Relaxed point defects in InScTe3 (R3m)

Each is one defect in a periodic cell, named by the atoms that it adds and removes. Nearby atoms may have rearranged, and its site needn't be the most stable one. Unless it was free, the lattice is the bulk crystal's, which may come from another functional.

One Te vacancy (In12Sc12Te35), relaxed in r2SCAN+rVV10:
59
Lattice="12.854 0 0 2.1423 8.6581 10.3723 -19.2809 -6.1844 10.3723" pbc="T T T"
Te 4.297 0.002 0.011
Te 8.546 0 0.007
Sc 2.151 1.208 1.505
Sc 6.419 1.242 1.527
Sc 10.713 1.2 1.498
Te -2.145 -1.243 3.17
Te 2.156 -1.244 3.183
Te 6.416 -1.234 3.19
Te 4.272 2.476 3.197
Te 8.584 2.471 3.187
Te 12.853 2.47 3.153
In -6.418 -1.249 5.935
In -2.151 -1.228 5.915
In 2.143 -1.238 5.93
In 0.001 2.482 5.894
In 8.531 2.51 5.946
In 4.324 2.503 5.958
Te 6.428 4.009 6.927
Te -0.003 0.009 7.247
Te -10.722 -3.719 7.261
Te -6.418 -3.734 7.252
Te -2.139 -3.691 7.262
Te -4.288 0.022 7.257
Te 4.292 0.008 7.259
Te 2.131 3.693 7.262
Te 10.722 3.693 7.258
Te -8.523 -2.496 10.348
Te -4.329 -2.491 10.354
Te -6.426 1.26 10.393
Te 4.286 4.936 10.384
Te 8.57 4.932 10.386
Te -0.002 5.001 10.356
Te 2.155 8.651 10.369
Te -12.855 -2.394 10.517
Te -2.078 1.199 10.523
Te 2.076 1.198 10.521
Sc -10.566 -1.322 11.859
Sc -2.286 -1.318 11.865
Sc -6.428 -1.2 11.895
Sc -4.281 2.478 11.906
Sc 4.28 2.478 11.901
Sc 0 2.645 11.861
Sc -2.176 6.199 11.881
Sc 2.172 6.193 11.879
Sc 6.43 6.181 11.859
Te -8.571 -0.006 13.58
Te -4.286 -0.006 13.584
Te -6.429 3.715 13.557
Te -2.133 3.725 13.572
Te 2.135 3.724 13.57
In -12.856 -0.006 15.06
In -8.603 0.016 16.347
In -10.722 3.663 16.331
In -6.433 3.707 16.296
In -2.125 3.656 16.332
In -4.253 0.017 16.351
Te -14.737 1.08 17.302
Te -10.97 1.085 17.298
Te -6.431 1.245 17.643
